Relaxed crystal structures

Li2MnSiO4 (I-4), relaxed in r2SCAN+U:
{"group": "I-4", "cell": {"a": 4.429, "c": 8.677}, "sites": [["Si", "2a", 0, 0, 0], ["Li", "2b", 0, 0, 0.5], ["Mn", "2c", 0, 0.5, 0.25], ["Li", "2d", 0, 0.5, 0.75], ["O", "8g", 0.2218, 0.2064, 0.109]]}

MnSi(BO3)2 (R-3), relaxed in r2SCAN+U:
{"group": "R-3", "cell": {"a": 4.546, "c": 14.533}, "sites": [["Mn", "3a", 0, 0, 0], ["Si", "3b", 0, 0, 0.5], ["B", "6c", 0, 0, 0.2357], ["O", "18f", 0.2765, -0.0462, 0.2386]]}

MnB2O4 (Ama2), relaxed in r2SCAN+U:
{"group": "Ama2", "cell": {"a": 7.242, "b": 7.692, "c": 4.22}, "sites": [["Mn", "4b", 0.25, 0.0218, 0.149], ["B", "8c", 0.0576, 0.3364, 0.1375], ["O", "4a", 0, 0, 0.4733], ["O", "8c", 0.0613, 0.1946, 0.9085], ["O", "4b", 0.25, 0.3523, 0.2653]]}
